Relaxed point defects in CaLaGa3O7 (Cmm2)

Each is one defect in a periodic cell, named by the atoms that it adds and removes. Nearby atoms may have rearranged, and its site needn't be the most stable one. Unless it was free, the lattice is the bulk crystal's, which may come from another functional.

One O vacancy (Ca4Ga12La4O27, charge +2), loosely relaxed in r2SCAN:
47
Lattice="-5.5583 -5.6862 5.2667 5.5583 -5.6862 5.2667 -5.5583 5.6862 5.2667" pbc="T T T"
Ga 0.001 -1.744 2.647
Ga -2.791 -2.792 2.734
Ga -2.789 2.787 2.731
O -3.245 -1.439 3.887
O -3.253 1.439 3.886
O -0.003 -1.52 4.377
La -5.554 -1.884 5.266
Ca -1.813 0.004 5.326
La -5.555 1.88 5.278
La 0.003 -3.849 5.419
O -4.068 -0.003 6.313
O -1.536 -5.683 6.356
O 1.54 -5.683 6.358
O -6.988 -3.593 6.871
O -4.134 -3.564 6.877
O -1.384 -2.467 6.894
O 1.401 -2.447 6.88
O -0.006 0.002 6.894
O -6.983 3.573 6.876
O -4.13 3.579 6.874
Ga 0.005 -1.583 7.787
Ga -5.559 -3.947 7.912
Ga -2.765 -8.472 8.001
Ga -2.766 -2.896 8.005
Ga -7.15 0 8.107
Ga -3.955 0.001 8.111
Ga -1.66 -5.685 8.167
Ga 1.662 -5.688 8.168
O 0.001 -5.687 8.981
O -7.828 -1.468 9.026
O -3.271 -1.461 9.035
O -5.553 0.005 9.029
O -7.845 1.457 9.028
O -3.266 1.463 9.03
O -2.315 -7.119 9.153
O -2.309 -4.249 9.156
O 0.003 -9.792 9.597
O -5.558 -4.165 9.642
O 0.011 -1.579 9.6
Ca -9.214 -0.008 10.437
Ca -1.895 0.009 10.447
Ca -3.743 -5.688 10.597
La -5.558 -1.832 10.693
O -1.476 -5.691 11.577
O -4.161 -3.232 12.147
O -6.948 -3.221 12.151
Ga -5.557 -4.098 13.05

One O vacancy (Ca4Ga12La4O27, charge +1, atomic moments summing to 0.7 μB), loosely relaxed in r2SCAN:
47
Lattice="-5.5583 -5.6862 5.2667 5.5583 -5.6862 5.2667 -5.5583 5.6862 5.2667" pbc="T T T"
Ga 0.002 -1.395 2.547
Ga -2.753 -2.782 2.731
Ga -2.752 2.78 2.726
O -3.233 -1.434 3.883
O -3.24 1.437 3.881
O -0.002 -1.561 4.335
La -5.556 -1.911 5.34
Ca -1.796 0.005 5.303
La -5.556 1.91 5.341
La 0.003 -3.804 5.372
O -4.051 0.001 6.328
O -1.529 -5.687 6.362
O 1.535 -5.683 6.363
O -6.965 -3.549 6.862
O -4.154 -3.531 6.871
O -1.389 -2.477 6.91
O 1.406 -2.452 6.893
O -0.007 0.001 6.905
O -6.96 3.534 6.868
O -4.15 3.543 6.864
Ga -5.557 -4.292 7.814
Ga 0.005 -1.595 7.794
Ga -2.802 -8.464 7.995
Ga -2.801 -2.906 8.002
Ga -7.165 0 8.124
Ga -3.941 0.001 8.125
Ga -1.641 -5.686 8.175
Ga 1.641 -5.687 8.176
O 0.001 -5.689 9.025
O -7.853 -1.46 9.042
O -3.248 -1.455 9.048
O -5.553 0.003 9.023
O -7.864 1.453 9.045
O -3.248 1.458 9.043
O -2.325 -7.117 9.149
O -2.322 -4.255 9.154
O 0.001 -9.799 9.606
O -5.56 -4.126 9.601
O 0.01 -1.571 9.606
Ca -9.216 -0.009 10.47
Ca -1.893 0.011 10.476
Ca -3.76 -5.691 10.576
La -5.555 -1.88 10.639
O -1.495 -5.691 11.595
O -6.952 -3.214 12.167
O -4.157 -3.224 12.166
Ga -5.557 -4.088 13.06

One Ca vacancy (Ca3Ga12La4O28, charge -2), loosely relaxed in r2SCAN:
47
Lattice="-5.5583 -5.6862 5.2667 5.5583 -5.6862 5.2667 -5.5583 5.6862 5.2667" pbc="T T T"
Ga 0.031 -1.542 2.537
Ga -2.757 -2.771 2.679
Ga -2.756 2.777 2.676
Ga 2.79 -2.899 2.8
O -3.336 -1.444 3.825
O -3.337 1.449 3.82
O -0.107 -1.514 4.352
Ca -1.831 0.006 5.193
La 0.022 -3.825 5.28
Ca 3.953 -5.685 5.353
La -5.591 -1.874 5.402
La -5.587 1.879 5.407
O -1.189 -5.682 6.352
O 1.611 -5.685 6.353
O -3.921 0.001 6.35
O -7.024 -3.574 6.81
O 1.453 -2.304 6.828
O -7.026 3.578 6.811
O -5.164 -5.686 6.937
O -1.385 -2.589 6.873
O -0.19 0.001 6.938
O -4.404 -2.79 7.217
O -4.406 2.792 7.219
Ga -0.023 -1.633 7.743
Ga -5.526 -4.142 7.803
Ga -1.719 -5.683 8.067
Ga 1.521 -5.685 8.145
Ga -2.768 -2.784 8.067
Ga -7.17 0.003 8.199
Ga -3.802 0.002 8.16
O -2.537 -7.049 9.023
O -0.108 -5.682 9.041
O -2.536 -4.319 9.027
O -7.593 -1.598 8.987
O -5.46 -0.001 8.967
O -7.589 1.606 8.987
O -3.046 -1.362 9.178
O -3.051 1.367 9.18
O -0.162 -9.524 9.507
O -0.16 -1.846 9.507
O -5.663 -4.164 9.618
Ca -3.88 -5.687 10.533
La -5.54 -1.855 10.554
O -1.568 -5.684 11.635
O -4.106 -3.378 12.098
O -6.948 -3.1 12.135
Ga -5.584 -4.051 13.01

One Ca vacancy (Ca3Ga12La4O28, charge -1, atomic moments summing to 0.9 μB), loosely relaxed in r2SCAN:
47
Lattice="-5.5583 -5.6862 5.2667 5.5583 -5.6862 5.2667 -5.5583 5.6862 5.2667" pbc="T T T"
Ga 0.046 -1.501 2.533
Ga -2.754 -2.758 2.629
Ga -2.752 2.764 2.629
Ga 2.793 -2.916 2.817
O -3.36 -1.454 3.794
O -3.358 1.456 3.79
O -0.139 -1.469 4.343
La 0.016 -3.728 5.158
Ca -1.845 0.003 5.196
La -5.588 -1.88 5.443
La -5.587 1.879 5.452
O -1.145 -5.683 6.398
O 1.128 -5.685 6.428
O -3.916 0.001 6.368
O -7.029 -3.678 6.795
O 1.472 -2.277 6.78
O -7.033 3.688 6.796
O -5.006 -5.684 6.924
O -1.376 -2.631 6.88
O -0.244 0.002 6.963
O -4.451 -2.739 7.317
O -4.452 2.744 7.316
Ga -0.011 -1.649 7.722
Ga -5.511 -4.18 7.799
Ga -2.764 -2.767 8.084
Ga -1.736 -5.684 8.15
Ga 1.45 -5.685 8.221
Ga -7.146 0.003 8.178
Ga -3.782 0.002 8.186
O -7.57 -1.617 8.944
O -7.564 1.625 8.942
O -2.574 -7.059 9.035
O -2.573 -4.309 9.037
O -5.451 -0.001 8.975
O -0.151 -5.683 9.126
O -2.995 -1.345 9.212
O -3.001 1.352 9.215
O -0.082 -9.523 9.497
O -0.083 -1.85 9.498
O -5.696 -4.211 9.609
La -5.546 -1.953 10.431
Ca -1.317 0.002 10.471
Ca -3.884 -5.685 10.568
O -1.565 -5.686 11.623
O -4.086 -3.406 12.047
O -6.937 -3.054 12.146
Ga -5.569 -4.033 12.988

One La vacancy (Ca4Ga12La3O28, charge -3), loosely relaxed in r2SCAN:
47
Lattice="-5.5583 -5.6862 5.2667 5.5583 -5.6862 5.2667 -5.5583 5.6862 5.2667" pbc="T T T"
O 0.027 -0.094 1.645
Ga -0.003 -1.693 2.482
Ga -2.725 -2.833 2.724
Ga -2.812 2.827 2.743
Ga 2.729 -2.823 2.768
O -2.752 -1.207 3.549
O -3.425 1.481 3.842
O 2.407 -4.225 3.918
O -0.021 -1.694 4.3
Ca -1.762 -0.024 5.211
Ca 3.803 -5.554 5.368
Ca -3.792 -5.507 5.354
La 0.003 -3.782 5.41
La -5.553 1.629 5.354
O -1.49 -5.625 6.318
O 1.479 -5.643 6.317
O -3.711 0.195 6.41
O -6.902 3.091 6.826
O -7.126 -3.59 6.915
O -4.007 -3.541 6.91
O -1.389 -2.357 6.877
O 1.405 -2.329 6.863
O -4.241 3.012 6.892
Ga -5.557 -4.097 7.694
Ga 0.002 -1.494 7.802
Ga -2.748 -2.854 8.016
Ga -1.608 -5.713 8.144
Ga 1.593 -5.719 8.142
Ga -7.237 0.036 8.167
Ga -3.859 0.043 8.168
O -2.845 -6.865 8.822
O -5.549 0.117 8.935
O -0.007 -5.984 8.959
O -2.146 -4.201 9.119
O -7.798 -1.471 9.099
O -3.294 -1.461 9.108
O -7.944 1.469 9.161
O -0.001 -10.237 9.534
O -5.559 -4.027 9.536
O 0.024 -1.793 9.561
Ca -3.8 -5.651 10.498
La -5.56 -1.798 10.626
O -1.823 -5.474 11.678
O -5.58 -5.609 12.089
O -4.216 -3.098 12.238
O -6.883 -3.025 12.289
Ga -5.562 -4.045 13.108

One La vacancy (Ca4Ga12La3O28, charge -2, atomic moments summing to 0.9 μB), loosely relaxed in r2SCAN:
47
Lattice="-5.5583 -5.6862 5.2667 5.5583 -5.6862 5.2667 -5.5583 5.6862 5.2667" pbc="T T T"
O 0.097 -0.108 1.652
Ga 0.004 -1.722 2.453
Ga -2.691 -2.818 2.644
Ga 2.714 -2.829 2.801
Ga -2.829 2.808 2.764
O -2.724 -1.168 3.441
O -3.622 1.519 3.829
O -0.065 -1.725 4.28
Ca -1.761 -0.116 5.177
Ca -3.722 -5.408 5.41
La 0.018 -3.789 5.411
Ca 3.767 -5.631 5.459
La -5.557 1.363 5.487
O -1.48 -5.575 6.312
O 1.434 -5.637 6.306
O -3.706 0.069 6.423
O -6.9 3.125 6.702
O -4.006 -3.523 6.945
O -1.362 -2.348 6.933
O 1.419 -2.273 6.881
O -7.159 -3.679 6.97
O -4.297 2.83 6.957
Ga -5.553 -4.125 7.722
Ga 0.019 -1.414 7.732
Ga -1.598 -5.738 8.133
Ga 1.53 -5.731 8.128
Ga -2.733 -2.863 8.056
Ga -7.245 0.007 8.202
Ga -3.813 0.019 8.203
O -2.93 -6.825 8.753
O -5.533 0.135 8.907
O -0.031 -6.154 8.971
O -2.041 -4.198 9.132
O -7.768 -1.51 9.124
O -7.945 1.49 9.113
O -3.281 -1.485 9.162
O -3.077 1.424 9.204
O -0.006 -10.207 9.526
O 0.072 -1.116 9.519
O -5.557 -4.042 9.554
Ca -3.806 -5.612 10.476
La -5.559 -1.794 10.601
O -1.821 -5.545 11.699
O -5.616 -5.55 12.02
O -4.2 -3.121 12.202
O -6.879 -2.941 12.337
Ga -5.572 -4.021 13.046

One Ga vacancy (Ca4Ga11La4O28, charge -3), loosely relaxed in r2SCAN:
47
Lattice="-5.5583 -5.6862 5.2667 5.5583 -5.6862 5.2667 -5.5583 5.6862 5.2667" pbc="T T T"
O -0.004 -0.022 1.677
Ga -0.005 -1.574 2.515
Ga -2.782 -2.875 2.779
Ga 2.774 -2.872 2.772
O -3.05 -1.378 3.789
O -3.226 1.442 3.817
O -0.007 -1.659 4.348
Ca -1.677 0.105 5.137
La -5.561 1.852 5.382
Ca -3.889 -5.343 5.488
Ca 3.889 -5.33 5.488
La 0 -3.803 5.48
La -5.555 -1.99 5.534
O -3.991 0.018 6.33
O -1.573 -5.591 6.363
O 1.575 -5.578 6.36
O -3.976 -3.276 6.508
O -0.034 -0.009 6.93
O -1.335 -2.523 7.029
O 1.365 -2.446 6.981
O -6.886 3.023 6.987
O -4.237 3.033 6.982
Ga -2.909 -2.959 7.911
Ga -8.213 -2.938 7.895
Ga 0.003 -1.577 7.885
Ga -7.208 0.009 8.139
Ga -3.901 0.006 8.135
Ga -1.652 -5.707 8.161
Ga 1.643 -5.705 8.158
O -5.554 0.257 8.944
O -0.003 -5.806 8.997
O -7.627 -1.575 8.989
O -3.483 -1.577 8.988
O -2.513 -7.071 9.059
O -2.358 -4.266 9.106
O -8.114 1.311 9.071
O -3.001 1.314 9.066
O -0.001 -9.736 9.532
O 0.013 -1.595 9.674
O -5.556 -4.113 9.842
Ca -3.894 -5.615 10.423
La -5.559 -2.029 10.416
O -1.553 -5.675 11.601
O -1.573 -8.96 11.775
O -4.182 -3.153 12.18
O -6.945 -3.145 12.17
Ga -5.569 -4.059 13.001

One Ga vacancy (Ca4Ga11La4O28, charge -2, atomic moments summing to 0.8 μB), loosely relaxed in r2SCAN:
47
Lattice="-5.5583 -5.6862 5.2667 5.5583 -5.6862 5.2667 -5.5583 5.6862 5.2667" pbc="T T T"
Ga -0.012 -1.577 2.539
Ga -2.812 -2.896 2.726
Ga 2.797 -2.909 2.72
O -3.076 -1.409 3.765
O -3.203 1.434 3.8
O -0.02 -1.699 4.376
Ca -1.781 -0.028 5.19
La -5.569 1.835 5.378
Ca -3.912 -5.341 5.486
Ca 3.93 -5.342 5.49
La -5.551 -1.992 5.493
La 0.004 -3.729 5.567
O 1.542 -5.598 6.344
O -4.005 0.012 6.321
O -1.538 -5.622 6.352
O -3.933 -3.265 6.468
O -0.066 0.018 6.892
O 1.412 -2.317 7.024
O -4.254 3.029 6.991
O -6.901 3.063 6.963
O -5.546 -5.648 7.077
O -1.331 -2.5 7.142
Ga -2.946 -2.978 7.936
Ga -8.179 -2.931 7.898
Ga 0.011 -1.501 7.937
Ga -7.17 0.016 8.134
Ga -3.926 0.004 8.13
Ga -1.664 -5.721 8.163
Ga 1.641 -5.708 8.154
O -2.481 -7.127 9.039
O -0.008 -5.776 8.981
O -7.459 -1.61 8.975
O -3.64 -1.618 8.979
O -5.547 0.383 8.98
O -2.874 1.238 8.975
O -8.213 1.257 8.984
O -2.425 -4.314 9.109
O 0.006 -9.72 9.503
O 0.029 -1.496 9.728
O -5.553 -4.237 9.812
Ca -3.808 -5.808 10.498
La -5.558 -1.797 10.544
O -1.533 -5.68 11.595
O -1.593 -8.964 11.74
O -6.931 -3.123 12.074
O -4.221 -3.115 12.109
Ga -5.583 -4.038 12.978

One interstitial O atom (Ca4Ga12La4O29, charge -2), loosely relaxed in r2SCAN:
49
Lattice="-5.5583 -5.6862 5.2667 5.5583 -5.6862 5.2667 -5.5583 5.6862 5.2667" pbc="T T T"
O -0.04 0.028 1.627
Ga -0.018 -1.597 2.471
Ga -2.857 2.878 2.775
O -2.578 1.121 3.59
O -3.34 -1.567 3.759
O -0.087 -1.761 4.265
Ca -3.802 -5.645 5.235
Ca -1.808 -0.373 5.204
La -0.062 -3.91 5.417
La -5.455 -1.83 5.363
O 1.564 -5.845 6.258
O -3.935 0.001 6.284
O -1.594 -5.523 6.371
O -1.358 -2.346 6.759
O -6.977 3.258 6.826
O -4.148 -3.252 6.886
O -6.935 -3.028 6.884
O -4.165 3.232 6.862
O -0.495 0.09 6.984
O 0.934 -3.374 7.654
Ga 0.165 -1.521 7.743
Ga -5.65 -4.052 7.778
Ga -2.713 -2.775 7.928
Ga -8.328 2.736 7.968
Ga -2.793 -8.394 8.069
Ga 1.707 -5.639 8.065
Ga -7.361 -0.196 8.068
Ga -3.934 0.068 8.096
Ga -1.601 -5.618 8.172
O -5.589 -0.007 8.913
O 0.067 -5.725 8.974
O -3.175 -1.368 9.016
O -2.582 -6.882 9.105
O -2.159 -4.092 9.106
O -7.92 1.316 9.064
O -3.16 1.476 9.061
O -7.675 -1.642 9.345
O -5.303 -4.036 9.547
O 0.067 -9.759 9.619
O -0.028 -1.471 9.592
Ca -1.747 -0.062 10.433
La -0.005 -3.741 10.509
Ca -3.645 -5.394 10.637
La -5.513 -1.902 10.561
O -1.304 -5.528 11.576
O -4.105 -3.473 12.081
O -6.745 -2.75 12.457
O -3.57 -6.717 12.567
Ga -5.58 -4.065 13.075

One interstitial O atom (Ca4Ga12La4O29, charge -1, atomic moments summing to 0.9 μB), loosely relaxed in r2SCAN:
49
Lattice="-5.5583 -5.6862 5.2667 5.5583 -5.6862 5.2667 -5.5583 5.6862 5.2667" pbc="T T T"
O -0.088 0.01 1.628
Ga -0.005 -1.604 2.487
Ga -2.793 2.828 2.8
O -2.702 1.141 3.676
O -3.345 -1.611 3.76
O -0.053 -1.708 4.288
Ca -1.841 -0.387 5.227
Ca -3.809 -5.623 5.304
La -5.504 -1.864 5.338
La -0.05 -3.88 5.412
O 1.58 -5.812 6.29
O -4.036 0.005 6.287
O -1.555 -5.519 6.375
O -4.125 -3.302 6.844
O -1.387 -2.317 6.756
O -4.138 3.276 6.84
O -6.923 -3.088 6.886
O -0.371 0.085 6.9
O -6.918 3.167 6.858
O 0.957 -3.216 7.608
Ga 0.123 -1.507 7.72
Ga -5.595 -4.06 7.754
Ga -2.726 -2.772 7.93
Ga -8.316 2.692 7.961
Ga -2.788 -8.384 8.061
Ga 1.719 -5.727 8.099
Ga -3.956 0.079 8.097
Ga -1.593 -5.606 8.176
Ga -7.331 -0.206 8.178
O 0.075 -5.681 8.992
O -3.177 -1.348 8.999
O -5.596 0.005 8.95
O -2.541 -6.89 9.11
O -2.149 -4.078 9.112
O -7.95 1.301 9.097
O -3.194 1.494 9.053
O -7.709 -1.645 9.361
O -5.312 -3.995 9.524
O 0.025 -9.776 9.607
O -0.015 -1.439 9.564
Ca -1.758 -0.004 10.424
La 0.037 -3.679 10.461
Ca -3.753 -5.401 10.571
La -5.505 -1.895 10.585
O -1.415 -5.653 11.642
O -4.091 -3.473 12.061
O -3.44 -6.751 12.436
O -6.74 -2.774 12.449
Ga -5.559 -4.066 13.063

One interstitial Ca atom (Ca5Ga12La4O28, charge +2), loosely relaxed in r2SCAN:
49
Lattice="-5.5583 -5.6862 5.2667 5.5583 -5.6862 5.2667 -5.5583 5.6862 5.2667" pbc="T T T"
O -0.352 -0.045 1.771
Ga 0.1 -1.607 2.621
Ga -2.743 -2.858 2.834
Ga -2.765 2.779 2.986
O 2.267 -4.091 3.843
O -3.122 -1.421 3.887
O -3 1.295 3.968
O 0.344 -1.647 4.426
La -5.272 -1.85 5.308
La -5.43 1.953 5.347
Ca -3.888 -5.726 5.374
La -0.388 -3.844 5.382
Ca -1.681 0.015 5.416
O 1.522 -5.706 6.345
O -1.583 -5.628 6.401
O -4.072 0.075 6.421
O -1.511 -2.116 6.834
O -4.031 3.523 6.788
O -4.141 -3.397 6.851
O -7.03 -3.082 6.893
O 1.2 -2.871 7.223
O -6.695 2.839 7.209
Ga -5.651 -4.064 7.734
Ga -0.008 -1.585 7.838
Ga -2.829 -2.743 7.98
Ga 1.745 -5.662 8.142
Ga -7.36 -0.033 8.128
Ga -1.528 -5.627 8.211
Ga -4.021 0.101 8.23
O -1.947 -7.282 8.903
O 0.119 -5.597 9.047
O -5.702 0.07 8.983
O -2.176 -4.108 9.062
O -3.341 -1.388 9.12
O -7.988 -1.422 9.221
O -8.115 1.34 9.164
O -5.493 -3.871 9.526
O -0.075 -9.762 9.633
O -0.13 -1.543 9.643
Ca -1.836 0.001 10.483
Ca -3.707 -4.764 10.649
Ca -3.11 -7.847 10.695
La -5.632 -1.763 10.653
O -1.834 -5.893 11.576
O -6.93 -3.613 12.033
O -5.088 -5.73 12.244
O -4.179 -3.09 12.216
Ga -5.486 -4.147 13.109
Ga -8.245 -2.892 13.058

One interstitial Ca atom (Ca5Ga12La4O28, charge +3, atomic moments summing to 0.8 μB), relaxed in r2SCAN:
49
Lattice="-5.5583 -5.6862 5.2667 5.5583 -5.6862 5.2667 -5.5583 5.6862 5.2667" pbc="T T T"
O -0.229 -0.035 1.704
Ga 0.115 -1.593 2.596
Ga -2.765 -2.851 2.778
Ga -2.79 2.742 2.954
O 2.296 -4.109 3.867
O -3.045 -1.473 3.959
O -3.018 1.334 4.055
O 0.299 -1.618 4.412
La -0.637 -3.711 5.279
La -5.329 -1.854 5.376
Ca -1.623 0.042 5.443
La -5.435 1.926 5.374
O -1.549 -5.622 6.372
O 1.746 -5.705 6.474
O -4.1 0.054 6.459
O -4.043 3.455 6.783
O -4.139 -3.324 6.895
O -7.056 -3.148 6.88
O -1.523 -2.058 6.874
O 1.173 -2.959 7.188
O -6.719 2.895 7.182
Ga -5.634 -4.073 7.726
Ga 0.028 -1.598 7.822
Ga -2.825 -2.698 8.036
Ga -7.357 -0.056 8.09
Ga -1.522 -5.624 8.187
Ga 1.798 -5.705 8.334
Ga -4.039 0.101 8.27
O -2.026 -7.246 8.889
O 0.119 -5.654 9.045
O -2.16 -4.106 9.046
O -5.732 0.103 9.01
O -8.157 1.326 9.091
O -7.973 -1.453 9.181
O -3.366 -1.375 9.202
O -5.55 -3.911 9.528
O -0.042 -9.755 9.618
O -0.072 -1.557 9.623
Ca -1.705 0.043 10.416
Ca -3.694 -4.747 10.616
La -5.768 -1.807 10.59
Ca -9.453 -0.079 10.6
Ca -3.153 -7.881 10.68
O -1.829 -5.907 11.549
O -6.917 -3.598 12.038
O -5.051 -5.723 12.238
O -4.212 -3.004 12.181
Ga -5.464 -4.128 13.096
Ga -8.249 -2.912 13.069

One interstitial La atom (Ca4Ga12La5O28, charge +3), loosely relaxed in r2SCAN:
49
Lattice="-5.5583 -5.6862 5.2667 5.5583 -5.6862 5.2667 -5.5583 5.6862 5.2667" pbc="T T T"
O -0.268 -0.079 1.723
Ga 0.044 -1.694 2.542
Ga -2.775 -2.843 2.732
Ga -2.775 2.839 3.097
O -2.99 -1.379 3.827
O -3.205 1.354 4.008
O 0.293 -1.963 4.312
La 2.766 -2.833 5.332
La -5.511 1.777 5.291
La -0.629 -3.801 5.402
La -4.945 -1.882 5.406
Ca -1.665 0.151 5.383
O 1.683 -5.517 6.297
O -1.585 -5.74 6.369
O -3.972 0.054 6.371
O -4.196 3.364 6.615
O -4.009 -3.586 6.87
O -1.546 -2.091 6.869
O -6.895 3.063 6.886
O -6.874 -3.014 7.152
O 1.309 -2.692 7.165
Ga -5.552 -4.161 7.79
Ga -0.001 -1.526 7.792
Ga -2.778 -2.837 8.029
Ga 1.737 -5.664 8.106
Ga -7.289 -0.031 8.099
Ga -1.573 -5.713 8.178
Ga -3.981 0.033 8.18
O -2.558 -7.113 8.793
O -2.987 1.425 8.8
O 0.084 -5.9 8.948
O -5.639 0.216 8.945
O -2.08 -4.163 9.094
O -3.471 -1.515 9.099
O -8.122 1.371 9.085
O -7.905 -1.36 9.271
O -0.271 -9.422 9.58
O -5.483 -4.053 9.584
O -0.07 -1.628 9.587
La -5.592 -1.773 10.562
Ca -9.449 -0.147 10.642
Ca -3.687 -4.99 10.657
Ca -1.862 -0.671 10.656
O -1.688 -5.881 11.557
O -6.905 -3.368 11.884
O -4.209 -3.068 12.15
O -5.272 -5.614 12.252
Ga -8.33 -2.847 12.829
Ga -5.587 -4 13.076

One interstitial Ga atom (Ca4Ga13La4O28, charge +3), loosely relaxed in r2SCAN:
49
Lattice="-5.5583 -5.6862 5.2667 5.5583 -5.6862 5.2667 -5.5583 5.6862 5.2667" pbc="T T T"
O -0.447 -0.028 1.655
Ga -0.04 -1.596 2.541
Ga 2.713 -2.84 2.701
O -2.955 -1.399 3.661
O -3.274 1.352 3.845
O 0.034 -1.59 4.344
La -4.678 -2.131 5.218
Ca -1.656 0.01 5.202
La -0.081 -3.801 5.301
La -5.404 1.828 5.289
Ca -3.843 -5.847 5.418
O 1.497 -5.617 6.265
O -3.94 -0.071 6.323
O -1.563 -5.695 6.483
O -1.363 -2.381 6.835
O 1.602 -2.437 6.837
O -4.101 3.521 6.828
O -6.918 -2.908 6.857
O -4.005 -3.619 6.966
O -6.702 2.789 7.023
Ga -5.641 -4.104 7.685
Ga 0.083 -1.54 7.677
Ga -8.271 2.76 7.914
Ga 1.649 -5.73 8.047
Ga -2.66 -2.88 8.048
Ga -3.991 -0.026 8.132
Ga -7.386 0.014 8.245
Ga -1.567 -5.76 8.287
Ga -8.269 -2.878 8.262
O -5.673 0.073 8.892
O 0.085 -5.993 9.055
O -3.298 -1.483 9.059
O -3.303 1.449 9.058
O -2.094 -4.215 9.192
O -8.132 1.429 9.2
O -2.476 -7.167 9.262
O -7.926 -1.437 9.283
O -5.761 -3.918 9.476
O 0.08 -1.705 9.473
O -0.062 -9.803 9.615
Ca -1.865 -0.012 10.368
Ca -3.921 -4.916 10.509
La -5.683 -1.727 10.673
Ga -2.497 -7.503 11.061
O -2.079 -5.822 11.7
O -5.481 -5.616 12.112
O -4.192 -3.163 12.125
O -6.941 -3.162 12.213
Ga -5.578 -4.06 13.078

One interstitial Ga atom (Ca4Ga13La4O28, charge +1), loosely relaxed in r2SCAN:
49
Lattice="-5.5583 -5.6862 5.2667 5.5583 -5.6862 5.2667 -5.5583 5.6862 5.2667" pbc="T T T"
O 0.082 -0.091 1.586
Ga 0.15 -1.65 2.565
Ga 2.772 -2.913 3.127
O -3.272 -1.425 3.7
O -3.292 1.42 4.039
O -0.355 -1.581 4.306
Ca -3.742 -5.518 5.208
La -0.459 -3.663 5.27
La -5.358 -1.934 5.27
Ca -1.85 -0.149 5.331
La -5.57 1.756 5.39
Ga 2.59 -3.456 5.695
O -1.565 -5.478 6.282
O 1.886 -5.257 6.331
O -4.087 -0.252 6.286
O -6.926 3.319 6.746
O -4.166 -3.33 6.9
O -1.488 -2.225 6.933
O -7.091 -3.27 6.991
O 1.456 -2.533 7.017
O -4.352 2.572 7.361
Ga -5.586 -4.187 7.749
Ga 0.03 -1.504 7.74
Ga -1.764 -5.724 8.079
Ga 1.631 -5.594 8.134
Ga -2.82 -2.843 8.065
Ga -7.065 0.033 8.092
Ga -3.803 -0.034 8.077
Ga -8.347 -2.799 8.375
O -2.241 0.884 8.355
O -3.176 -6.729 8.691
O -0.07 -5.783 8.862
O -5.422 0.194 8.979
O -7.878 1.478 8.958
O -2.188 -4.176 9.126
O -3.4 -1.526 9.204
O -7.734 -1.333 9.204
O -5.679 -3.97 9.543
O 0.208 -1.671 9.531
O 0.234 -9.778 9.606
Ca -3.791 -5.275 10.523
Ca -1.602 -0.512 10.455
La -5.568 -1.801 10.636
O -1.551 -5.735 11.562
O -4.205 -3.252 12.026
O -5.482 -5.604 12.109
O -6.748 -2.53 12.696
Ga -5.711 -4.049 13.091
Ga -2.786 -2.802 13.098

One interstitial Ga atom (Ca4Ga13La4O28, charge +2, atomic moments summing to 0.7 μB), loosely relaxed in r2SCAN:
49
Lattice="-5.5583 -5.6862 5.2667 5.5583 -5.6862 5.2667 -5.5583 5.6862 5.2667" pbc="T T T"
O -0.365 -0.023 1.67
Ga -0.045 -1.642 2.475
O -3.088 -1.463 3.713
O -3.297 1.333 3.832
O -0.148 -1.733 4.269
Ca -1.688 -0.135 5.172
La -0.097 -3.84 5.312
La -4.869 -2.118 5.297
La -5.437 1.822 5.27
Ca -3.823 -5.815 5.392
O 1.529 -5.658 6.281
O -3.94 -0.079 6.309
O -1.532 -5.619 6.424
O -1.341 -2.367 6.826
O 1.627 -2.386 6.822
O -4.133 3.413 6.762
O -6.804 2.881 6.895
O -3.996 -3.582 7.002
O -6.826 -2.932 7.074
Ga 0.104 -1.522 7.667
Ga -5.584 -4.136 7.8
Ga -8.274 2.744 7.944
Ga -2.871 -8.418 8.011
Ga -2.645 -2.828 8.045
Ga 1.6 -5.767 8.071
Ga -3.954 0.006 8.115
Ga -1.634 -5.696 8.23
Ga -7.336 -0.058 8.22
Ga -8.296 -2.878 8.256
O -5.63 0.045 8.887
O 0.002 -5.988 9.034
O -3.257 1.475 9.025
O -2.861 -6.846 9.101
O -3.253 -1.431 9.062
O -2.058 -4.136 9.194
O -8.056 1.373 9.155
O -7.913 -1.459 9.315
O 0.102 -1.687 9.462
O 0.052 -9.896 9.626
O -5.699 -4.012 9.598
Ca -1.817 -0.006 10.386
Ca -3.848 -4.994 10.537
La -5.639 -1.746 10.679
Ga -2.389 -7.592 10.931
O -1.972 -5.894 11.674
O -5.574 -5.594 12.102
O -4.161 -3.221 12.112
O -6.837 -2.894 12.43
Ga -5.56 -4.047 13.091

O in place of one Ca atom (Ca3Ga12La4O29, charge -2), loosely relaxed in r2SCAN:
48
Lattice="-5.5583 -5.6862 5.2667 5.5583 -5.6862 5.2667 -5.5583 5.6862 5.2667" pbc="T T T"
Ga 0.116 -1.453 2.53
Ga -2.672 -2.745 2.699
Ga -2.748 2.799 2.759
O -2.025 -4.066 3.782
O -3.292 -1.425 3.834
O -3.26 1.444 3.903
O 2.425 -4.258 3.969
O 0.035 -1.49 4.343
Ca -1.758 -0.097 5.229
La 0.023 -3.814 5.314
Ca 3.905 -5.556 5.418
La -5.64 -1.882 5.413
La -5.345 1.783 5.634
O 1.654 -5.658 6.403
O -1.14 -5.646 6.393
O -3.821 0.089 6.433
O -1.525 -2.273 6.654
O -5.328 -5.578 6.908
O -7.006 -3.439 6.859
O 1.404 -2.428 6.904
O -6.884 3.494 6.852
O -4.157 3.083 7.149
O -4.42 -2.627 7.275
Ga -0.056 -1.594 7.617
Ga -5.46 -4.044 7.847
Ga -2.699 -2.74 8.047
Ga -1.678 -5.696 8.109
Ga -2.669 -8.543 8.173
Ga 1.546 -5.647 8.194
Ga -7.184 0.024 8.239
Ga -3.777 -0.019 8.239
O -2.888 -4.452 8.692
O -5.461 0.008 8.988
O -0.077 -5.639 9.095
O -0.797 -2.894 9.086
O -7.683 -1.526 9.064
O -2.336 -7.074 9.201
O -2.994 -1.345 9.236
O -0.159 -9.575 9.55
O -0.086 -1.604 9.5
O -5.67 -4.099 9.658
Ca -3.818 -5.596 10.517
La -5.518 -1.837 10.607
O -1.523 -5.626 11.677
O -4.025 -3.33 12.119
O -5.598 -5.613 12.177
O -6.841 -3.025 12.244
Ga -5.477 -4.016 13.052
